Relaxed structures: Pm-3m BaSnO3(100) on Pa-3 RuTe2(100)

5 cells of BaSnO3(100) on 2 of RuTe2(100), with [02-1] along [011]; the film is strained by −1.6% and −1.6% in the plane and +1.2% along its normal. The learned potential PET-MAD placed the film on the substrate, for up to three pairs of terminations. DFT then relaxed up to 6 Å on each side of the interface, with the rest of the substrate held and the rest of the film rigid, and the same atoms of each slab alone.

The interface (25 Ba, 75 O, 28 Ru, 25 Sn and 56 Te atoms), relaxed in r2SCAN+rVV10:
209
Lattice="6.4169 6.4169 0 -6.4169 6.4169 0 0 0 56" pbc="T T F"
Te -0.855 2.361 6.961
Te -2.363 5.566 6.96
Te 4.054 5.566 6.96
Te -0.855 8.778 6.961
Ru -3.142 3.271 7.929
Ru -0.075 6.483 7.929
Ru 6.342 6.483 7.929
Ru -3.142 9.688 7.929
Te 0.813 4.051 8.506
Te -4.026 7.256 8.511
Te 2.391 7.256 8.511
Te 0.813 10.468 8.506
Te -0.832 0.839 10.198
Te -2.379 4.048 10.197
Te 4.038 4.048 10.197
Te -0.833 7.256 10.198
Ru -0.006 3.206 10.985
Ru -3.203 6.415 10.985
Ru 3.214 6.415 10.985
Ru -0.006 9.622 10.985
Te 2.395 2.395 11.799
Te -5.603 5.603 11.799
Te 0.814 5.603 11.799
Te 2.395 8.812 11.799
Te -0.814 2.395 13.379
Te -2.395 5.603 13.379
Te 4.022 5.603 13.379
Te -0.814 8.811 13.379
Ru 0 0 14.193
Ru -3.208 3.208 14.193
Ru 3.208 3.208 14.193
Ru 0 6.417 14.193
Te 0.814 4.022 15.007
Te -4.022 7.231 15.007
Te 2.395 7.231 15.007
Te 0.814 10.439 15.007
Te -0.814 0.814 16.588
Te -2.395 4.022 16.588
Te 4.022 4.022 16.588
Te -0.814 7.231 16.588
Ru 0 3.208 17.401
Ru -3.208 6.417 17.401
Ru 3.208 6.417 17.401
Ru 0 9.625 17.401
Te 2.395 2.395 18.215
Te -5.603 5.603 18.215
Te 0.814 5.603 18.215
Te 2.395 8.812 18.215
Te -0.814 2.395 19.796
Te -2.395 5.603 19.796
Te 4.022 5.603 19.796
Te -0.814 8.811 19.796
Ru 0 0 20.61
Ru -3.208 3.208 20.61
Ru 3.208 3.208 20.61
Ru 0 6.417 20.61
Te 0.814 4.022 21.424
Te -4.022 7.231 21.424
Te 2.395 7.231 21.424
Te 0.814 10.439 21.424
Te -0.824 0.831 22.987
Te -2.396 4.027 23.003
Te -0.816 7.236 23.008
Te -2.379 10.45 22.995
Ru 0.004 3.215 23.808
Ru -3.211 6.423 23.832
Ru 3.211 6.418 23.81
Ru 0.001 9.63 23.841
Te 2.417 2.431 24.625
Te 0.83 5.589 24.6
Te 2.41 8.807 24.64
Te 0.808 12.024 24.579
Te -0.804 2.387 26.25
Te -2.343 5.553 26.251
Te 4.009 5.593 26.258
Te -0.837 8.771 26.292
Ru 0.064 6.38 26.863
Ru 3.196 9.57 26.939
Ru 0.018 12.802 26.869
Ru 3.175 3.177 26.982
Te -4.105 7.298 27.604
Te 0.915 10.517 27.629
Te 0.866 4.097 27.776
Te 2.356 7.284 27.796
O -2.99 9.593 29.625
O -2.996 3.177 29.777
O 4.645 6.932 30.282
Sn -3.678 7.632 30.339
O 0.761 1.896 30.427
Sn -1.172 2.492 30.368
Sn 4.002 4.998 30.368
O -1.729 7.031 30.401
O 0.895 8.201 30.393
Sn 1.457 10.182 30.384
O 2.04 5.568 30.477
Sn 0.145 6.32 30.452
O -0.565 4.43 30.594
O -4.329 5.693 30.608
O -0.506 10.793 30.607
O -1.3 2.45 32.417
Ba 1.371 3.764 32.443
O 3.916 4.937 32.426
Ba -2.423 5.085 32.429
Ba -6.279 6.339 32.368
Ba 2.709 7.539 32.422
O -3.631 7.808 32.382
Ba -1.076 8.888 32.433
O 1.583 10.053 32.426
O 0.155 6.368 32.49
O -4.361 5.706 34.45
O 0.776 1.834 34.474
Sn -1.157 2.467 34.512
O -0.483 4.385 34.501
Sn 3.997 5.027 34.512
O 2.075 5.69 34.529
Sn 0.144 6.325 34.537
O -1.797 6.946 34.517
O 4.633 6.952 34.5
Sn -3.706 7.626 34.504
O 0.776 8.257 34.54
Sn 1.444 10.175 34.509
O -0.481 10.82 34.465
O -3.06 3.126 34.587
O -3.054 9.53 34.581
O -1.139 2.474 36.591
Ba 1.428 3.757 36.591
Ba -2.422 5.041 36.591
O 3.995 5.041 36.591
Ba -6.273 6.324 36.591
O 0.144 6.324 36.591
O -3.706 7.608 36.591
Ba 2.711 7.608 36.591
Ba -1.139 8.891 36.591
O 1.428 10.174 36.591
O 0.786 1.832 38.677
Sn -1.139 2.474 38.677
O -3.064 3.116 38.677
O -0.497 4.399 38.677
Sn 3.995 5.041 38.677
O -4.347 5.683 38.677
O 2.069 5.683 38.677
Sn 0.144 6.324 38.677
O -1.781 6.966 38.677
O 4.636 6.966 38.677
Sn -3.706 7.608 38.677
O 0.786 8.249 38.677
O -3.064 9.533 38.677
Sn 1.428 10.174 38.677
O -0.497 10.816 38.677
O -1.139 2.474 40.763
Ba 1.428 3.757 40.763
Ba -2.422 5.041 40.763
O 3.995 5.041 40.763
Ba -6.273 6.324 40.763
O 0.144 6.324 40.763
O -3.706 7.608 40.763
Ba 2.711 7.608 40.763
Ba -1.139 8.891 40.763
O 1.428 10.174 40.763
O 0.786 1.832 42.849
Sn -1.139 2.474 42.849
O -3.064 3.116 42.849
O -0.497 4.399 42.849
Sn 3.995 5.041 42.849
O -4.347 5.683 42.849
O 2.069 5.683 42.849
Sn 0.144 6.324 42.849
O -1.781 6.966 42.849
O 4.636 6.966 42.849
Sn -3.706 7.608 42.849
O 0.786 8.249 42.849
O -3.064 9.533 42.849
Sn 1.428 10.174 42.849
O -0.497 10.816 42.849
O -1.139 2.475 44.93
Ba 1.426 3.757 44.905
Ba -2.425 5.041 44.905
O 3.994 5.042 44.93
Ba -6.275 6.324 44.905
O 0.144 6.325 44.93
O -3.706 7.609 44.93
Ba 2.709 7.608 44.905
Ba -1.141 8.891 44.905
O 1.427 10.175 44.93
O 0.785 1.83 47.002
Sn -1.139 2.474 47.021
O -3.065 3.114 47.002
O -0.497 4.398 47.002
Sn 3.994 5.041 47.021
O -4.347 5.682 47.002
O 2.069 5.681 47.002
Sn 0.144 6.324 47.021
O -1.781 6.964 47.002
O 4.637 6.965 47.002
Sn -3.706 7.607 47.021
O 0.786 8.249 47.002
O -3.064 9.532 47.002
Sn 1.428 10.174 47.021
O -0.498 10.814 47.002
Ba 1.427 3.759 48.979
Ba -2.423 5.043 48.979
Ba -6.273 6.326 48.979
Ba 2.71 7.609 48.979
Ba -1.14 8.893 48.979
O -1.14 2.473 49.079
O 3.994 5.04 49.079
O 0.144 6.323 49.079
O -3.706 7.606 49.079
O 1.427 10.173 49.079

The strained slab of Pm-3m BaSnO3(100) alone (25 Ba, 75 O and 25 Sn atoms), relaxed in r2SCAN+rVV10:
125
Lattice="6.4169 6.4169 0 -6.4169 6.4169 0 0 0 32" pbc="T T F"
O 0.787 1.837 6.648
O -3.063 3.121 6.649
O -0.496 4.404 6.649
O -4.346 5.688 6.649
O 2.071 5.688 6.649
O -1.78 6.971 6.648
O 4.637 6.971 6.649
O 0.787 8.254 6.649
O -3.063 9.538 6.649
O -0.496 10.821 6.648
Sn -1.138 2.479 6.682
Sn 3.996 5.046 6.682
Sn 0.145 6.33 6.682
Sn -3.705 7.613 6.682
Sn 1.429 10.18 6.682
O -1.138 2.479 8.718
Ba 1.428 3.763 8.675
Ba -2.422 5.047 8.675
O 3.996 5.046 8.718
Ba -6.272 6.33 8.675
O 0.145 6.33 8.718
O -3.705 7.613 8.718
Ba 2.712 7.613 8.675
Ba -1.138 8.897 8.675
O 1.429 10.18 8.718
O 0.787 1.838 10.793
Sn -1.138 2.48 10.802
O -3.063 3.121 10.793
O -0.496 4.405 10.793
Sn 3.995 5.046 10.802
O -4.346 5.688 10.793
O 2.07 5.688 10.793
Sn 0.145 6.33 10.802
O -1.78 6.971 10.793
O 4.638 6.971 10.793
Sn -3.705 7.613 10.802
O 0.787 8.255 10.793
O -3.063 9.538 10.793
Sn 1.429 10.18 10.802
O -0.496 10.821 10.793
O -1.138 2.48 12.876
Ba 1.428 3.763 12.876
Ba -2.422 5.047 12.876
O 3.995 5.047 12.876
Ba -6.272 6.33 12.876
O 0.145 6.33 12.876
O -3.705 7.614 12.876
Ba 2.712 7.614 12.876
Ba -1.138 8.897 12.876
O 1.428 10.18 12.876
O 0.787 1.838 14.962
Sn -1.138 2.48 14.962
O -3.063 3.122 14.962
O -0.497 4.405 14.962
Sn 3.995 5.047 14.962
O -4.347 5.688 14.962
O 2.07 5.689 14.962
Sn 0.145 6.33 14.962
O -1.78 6.972 14.962
O 4.637 6.972 14.962
Sn -3.705 7.614 14.962
O 0.787 8.255 14.962
O -3.063 9.539 14.962
Sn 1.428 10.18 14.962
O -0.497 10.822 14.962
O -1.138 2.48 17.048
Ba 1.428 3.763 17.048
Ba -2.422 5.047 17.048
O 3.995 5.047 17.048
Ba -6.272 6.33 17.048
O 0.145 6.33 17.048
O -3.705 7.614 17.048
Ba 2.712 7.614 17.048
Ba -1.138 8.897 17.048
O 1.428 10.18 17.048
O 0.787 1.838 19.134
Sn -1.138 2.48 19.134
O -3.063 3.122 19.134
O -0.497 4.405 19.134
Sn 3.995 5.047 19.134
O -4.347 5.688 19.134
O 2.07 5.689 19.134
Sn 0.145 6.33 19.134
O -1.78 6.972 19.134
O 4.637 6.972 19.134
Sn -3.705 7.614 19.134
O 0.787 8.255 19.134
O -3.063 9.539 19.134
Sn 1.428 10.18 19.134
O -0.497 10.822 19.134
O -1.139 2.481 21.215
Ba 1.426 3.763 21.19
Ba -2.424 5.047 21.19
O 3.995 5.048 21.215
Ba -6.274 6.33 21.19
O 0.145 6.331 21.215
O -3.705 7.615 21.215
Ba 2.71 7.613 21.19
Ba -1.14 8.897 21.19
O 1.428 10.181 21.215
O 0.786 1.836 23.287
Sn -1.139 2.48 23.306
O -3.064 3.12 23.287
O -0.496 4.404 23.287
Sn 3.995 5.047 23.306
O -4.346 5.688 23.287
O 2.069 5.686 23.287
Sn 0.145 6.33 23.306
O -1.781 6.97 23.287
O 4.637 6.971 23.287
Sn -3.705 7.613 23.306
O 0.787 8.255 23.287
O -3.063 9.538 23.287
Sn 1.428 10.18 23.306
O -0.497 10.82 23.287
Ba 1.428 3.765 25.264
Ba -2.422 5.049 25.264
Ba -6.273 6.332 25.264
Ba 2.711 7.615 25.264
Ba -1.139 8.899 25.264
O -1.139 2.479 25.364
O 3.995 5.046 25.364
O 0.145 6.329 25.364
O -3.706 7.612 25.364
O 1.428 10.179 25.364

The interface (25 Ba, 75 O, 28 Ru, 25 Sn and 56 Te atoms), relaxed in r2SCAN+rVV10:
209
Lattice="6.4169 6.4169 0 -6.4169 6.4169 0 0 0 56" pbc="T T F"
Te -0.855 2.361 6.663
Te -2.363 5.566 6.662
Te 4.054 5.566 6.662
Te -0.855 8.778 6.663
Ru -3.142 3.271 7.631
Ru -0.075 6.483 7.631
Ru 6.342 6.483 7.631
Ru -3.142 9.688 7.631
Te 0.813 4.051 8.208
Te -4.026 7.256 8.213
Te 2.391 7.256 8.213
Te 0.813 10.468 8.208
Te -0.832 0.839 9.9
Te -2.379 4.048 9.899
Te 4.038 4.048 9.899
Te -0.833 7.256 9.9
Ru -0.006 3.206 10.687
Ru -3.203 6.415 10.687
Ru 3.214 6.415 10.687
Ru -0.006 9.622 10.687
Te 2.395 2.395 11.5
Te -5.603 5.603 11.5
Te 0.814 5.603 11.5
Te 2.395 8.812 11.5
Te -0.814 2.395 13.081
Te -2.395 5.603 13.081
Te 4.022 5.603 13.081
Te -0.814 8.811 13.081
Ru 0 0 13.895
Ru -3.208 3.208 13.895
Ru 3.208 3.208 13.895
Ru 0 6.417 13.895
Te 0.814 4.022 14.709
Te -4.022 7.231 14.709
Te 2.395 7.231 14.709
Te 0.814 10.439 14.709
Te -0.814 0.814 16.29
Te -2.395 4.022 16.29
Te 4.022 4.022 16.29
Te -0.814 7.231 16.29
Ru 0 3.208 17.104
Ru -3.208 6.417 17.104
Ru 3.208 6.417 17.104
Ru 0 9.625 17.104
Te 2.395 2.395 17.917
Te -5.603 5.603 17.917
Te 0.814 5.603 17.917
Te 2.395 8.812 17.917
Te -0.814 2.395 19.498
Te -2.395 5.603 19.498
Te 4.022 5.603 19.498
Te -0.814 8.811 19.498
Ru 0 0 20.312
Ru -3.208 3.208 20.312
Ru 3.208 3.208 20.312
Ru 0 6.417 20.312
Te 0.814 4.022 21.126
Te -4.022 7.231 21.126
Te 2.395 7.231 21.126
Te 0.814 10.439 21.126
Te -2.391 4.025 22.705
Te -0.818 7.236 22.706
Te 5.6 7.232 22.704
Te -2.389 10.443 22.705
Ru 0.001 3.21 23.529
Ru -3.209 6.421 23.533
Ru 3.207 6.42 23.534
Ru 0.004 9.63 23.534
Te 0.816 5.593 24.318
Te -4.018 8.807 24.323
Te 2.39 8.8 24.319
Te 0.817 12.012 24.322
Te -0.827 2.378 25.952
Te -2.381 5.592 25.961
Te 4.025 5.594 25.975
Te -0.806 8.807 25.979
Ru 3.164 3.171 26.598
Ru -6.375 6.385 26.594
Ru 0.052 6.382 26.59
Ru 3.171 9.598 26.587
Te 0.864 4.084 27.481
Te -4.071 7.307 27.498
Te 2.341 7.317 27.505
Te 0.877 10.53 27.521
O 2.971 2.976 30.586
O -0.92 4.244 30.606
O -4.737 5.517 30.591
O 4.274 6.805 30.603
O 0.385 8.075 30.586
Ba 0.383 1.69 30.686
Ba 1.682 5.532 30.725
Ba -2.168 6.804 30.678
Ba 2.962 9.374 30.693
Ba -0.908 10.661 30.693
Sn -4.74 5.525 32.647
Sn 0.393 8.091 32.649
Sn -3.456 9.375 32.648
O -1.53 2.317 32.685
O 1.032 3.593 32.669
Sn -0.894 4.243 32.656
O -2.817 4.889 32.691
O 3.596 4.886 32.691
O -0.239 6.165 32.685
Sn 4.25 6.809 32.656
O -4.099 7.453 32.657
O 2.324 7.459 32.669
O -1.532 8.731 32.674
O 1.034 10.014 32.667
O -0.244 12.582 32.684
O -0.886 4.241 34.748
O -4.74 5.527 34.745
O 4.243 6.809 34.748
O 0.396 8.094 34.745
O -3.458 9.37 34.744
Ba 0.396 1.675 34.761
Ba 1.678 5.525 34.764
Ba -2.174 6.808 34.76
Ba 2.96 9.376 34.761
Ba -0.888 10.658 34.761
O -1.53 2.316 36.825
O 1.036 3.6 36.825
Sn -0.889 4.242 36.825
O -2.814 4.883 36.825
O 3.603 4.883 36.825
Sn -4.739 5.525 36.825
O -0.247 6.167 36.825
Sn 4.245 6.808 36.825
O -4.097 7.45 36.825
O 2.32 7.45 36.825
Sn 0.395 8.092 36.825
O -1.531 8.733 36.825
Sn -3.456 9.375 36.825
O 1.036 10.017 36.825
O -0.247 12.584 36.825
Ba 0.395 1.675 38.911
O -0.889 4.242 38.911
O -4.739 5.525 38.911
Ba 1.678 5.525 38.911
Ba -2.172 6.808 38.911
O 4.245 6.808 38.911
O 0.395 8.092 38.911
O -3.456 9.375 38.911
Ba 2.961 9.375 38.911
Ba -0.889 10.658 38.911
O -1.53 2.316 40.997
O 1.036 3.6 40.997
Sn -0.889 4.242 40.997
O -2.814 4.883 40.997
O 3.603 4.883 40.997
Sn -4.739 5.525 40.997
O -0.247 6.167 40.997
Sn 4.245 6.808 40.997
O -4.097 7.45 40.997
O 2.32 7.45 40.997
Sn 0.395 8.092 40.997
O -1.531 8.733 40.997
Sn -3.456 9.375 40.997
O 1.036 10.017 40.997
O -0.247 12.584 40.997
Ba 0.395 1.675 43.083
O -0.889 4.242 43.083
O -4.739 5.525 43.083
Ba 1.678 5.525 43.083
Ba -2.172 6.808 43.083
O 4.245 6.808 43.083
O 0.395 8.092 43.083
O -3.456 9.375 43.083
Ba 2.961 9.375 43.083
Ba -0.889 10.658 43.083
O -1.528 2.313 45.162
O 1.035 3.599 45.163
Sn -0.891 4.239 45.16
O -2.815 4.883 45.163
O 3.606 4.88 45.162
Sn -4.741 5.522 45.16
O -0.244 6.163 45.162
Sn 4.243 6.806 45.16
O -4.094 7.447 45.162
O 2.319 7.449 45.163
Sn 0.393 8.089 45.16
O -1.531 8.733 45.163
Sn -3.457 9.373 45.16
O 1.039 10.013 45.162
O -0.248 12.583 45.163
O -0.889 4.241 47.243
O -4.739 5.524 47.243
O 4.245 6.808 47.243
O 0.395 8.091 47.243
O -3.455 9.374 47.243
Ba 0.393 1.673 47.291
Ba 1.676 5.523 47.291
Ba -2.174 6.807 47.291
Ba 2.96 9.374 47.291
Ba -0.89 10.657 47.291
O -1.525 2.315 49.321
O 1.035 3.597 49.324
Sn -0.889 4.242 49.288
O -2.815 4.88 49.324
O 3.608 4.881 49.321
Sn -4.739 5.526 49.288
O -0.242 6.165 49.321
Sn 4.244 6.809 49.288
O -4.092 7.448 49.321
O 2.318 7.447 49.324
Sn 0.394 8.092 49.288
O -1.532 8.73 49.324
Sn -3.456 9.376 49.288
O 1.042 10.015 49.321
O -0.248 12.58 49.324

The strained slab of Pm-3m BaSnO3(100) alone (25 Ba, 75 O and 25 Sn atoms), relaxed in r2SCAN+rVV10:
125
Lattice="6.4169 6.4169 0 -6.4169 6.4169 0 0 0 32" pbc="T T F"
O -0.883 4.239 6.636
O -4.733 5.522 6.636
O 4.251 6.806 6.636
O 0.401 8.089 6.636
O -3.45 9.373 6.636
Ba 0.4 1.673 6.742
Ba 1.683 5.524 6.742
Ba -2.167 6.807 6.742
Ba 2.966 9.374 6.742
Ba -0.884 10.657 6.742
O -1.525 2.314 8.716
O 1.042 3.597 8.716
Sn -0.883 4.24 8.689
O -2.808 4.881 8.716
O 3.609 4.881 8.716
Sn -4.733 5.523 8.689
O -0.241 6.164 8.716
Sn 4.25 6.806 8.689
O -4.091 7.448 8.716
O 2.325 7.448 8.716
Sn 0.4 8.09 8.689
O -1.525 8.731 8.716
Sn -3.45 9.373 8.689
O 1.042 10.015 8.716
O -0.242 12.581 8.716
Ba 0.4 1.673 10.803
O -0.883 4.24 10.787
O -4.733 5.523 10.787
Ba 1.683 5.523 10.803
Ba -2.167 6.807 10.803
O 4.251 6.806 10.787
O 0.4 8.09 10.787
O -3.45 9.373 10.787
Ba 2.967 9.373 10.803
Ba -0.883 10.657 10.803
O -1.525 2.315 12.866
O 1.042 3.598 12.866
Sn -0.883 4.24 12.866
O -2.808 4.881 12.866
O 3.609 4.881 12.866
Sn -4.733 5.523 12.866
O -0.241 6.165 12.866
Sn 4.251 6.806 12.866
O -4.091 7.448 12.866
O 2.326 7.448 12.866
Sn 0.401 8.09 12.866
O -1.525 8.731 12.866
Sn -3.45 9.373 12.866
O 1.042 10.015 12.866
O -0.241 12.582 12.866
Ba 0.4 1.673 14.952
O -0.883 4.24 14.952
O -4.733 5.523 14.952
Ba 1.684 5.523 14.952
Ba -2.166 6.806 14.952
O 4.251 6.806 14.952
O 0.401 8.09 14.952
O -3.45 9.373 14.952
Ba 2.967 9.373 14.952
Ba -0.883 10.657 14.952
O -1.525 2.315 17.038
O 1.042 3.598 17.038
Sn -0.883 4.24 17.038
O -2.808 4.881 17.038
O 3.609 4.881 17.038
Sn -4.733 5.523 17.038
O -0.241 6.165 17.038
Sn 4.251 6.806 17.038
O -4.091 7.448 17.038
O 2.326 7.448 17.038
Sn 0.401 8.09 17.038
O -1.525 8.731 17.038
Sn -3.45 9.373 17.038
O 1.042 10.015 17.038
O -0.241 12.582 17.038
Ba 0.4 1.673 19.124
O -0.883 4.24 19.124
O -4.733 5.523 19.124
Ba 1.684 5.523 19.124
Ba -2.166 6.806 19.124
O 4.251 6.806 19.124
O 0.401 8.09 19.124
O -3.45 9.373 19.124
Ba 2.967 9.373 19.124
Ba -0.883 10.657 19.124
O -1.522 2.311 21.203
O 1.041 3.597 21.204
Sn -0.885 4.237 21.2
O -2.809 4.881 21.204
O 3.612 4.878 21.203
Sn -4.735 5.521 21.2
O -0.238 6.161 21.203
Sn 4.249 6.804 21.2
O -4.088 7.445 21.203
O 2.325 7.447 21.204
Sn 0.399 8.087 21.2
O -1.526 8.731 21.204
Sn -3.451 9.371 21.2
O 1.045 10.011 21.203
O -0.242 12.581 21.204
Ba 0.399 1.671 23.332
O -0.883 4.239 23.284
O -4.733 5.522 23.284
Ba 1.682 5.521 23.332
Ba -2.168 6.805 23.332
O 4.251 6.806 23.284
O 0.401 8.089 23.284
O -3.449 9.373 23.284
Ba 2.966 9.372 23.332
Ba -0.884 10.655 23.332
Sn -0.883 4.24 25.329
Sn -4.733 5.524 25.329
Sn 4.25 6.807 25.329
Sn 0.4 8.09 25.329
Sn -3.45 9.374 25.329
O -1.519 2.313 25.362
O 1.041 3.595 25.364
O -2.809 4.878 25.364
O 3.614 4.88 25.362
O -0.236 6.163 25.362
O -4.086 7.446 25.362
O 2.324 7.445 25.364
O -1.526 8.728 25.364
O 1.048 10.013 25.362
O -0.243 12.578 25.364
